Relaxed crystal structures

Sr3TiO5 (I4/mcm), relaxed in r2SCAN:
{"group": "I4/mcm", "cell": {"a": 6.897, "c": 11.45}, "sites": [["Sr", "4a", 0, 0, 0.25], ["Sr", "8h", 0.179, 0.679, 0], ["Ti", "4b", 0, 0.5, 0.25], ["O", "4c", 0, 0, 0], ["O", "16l", 0.1453, 0.6453, 0.3474]]}
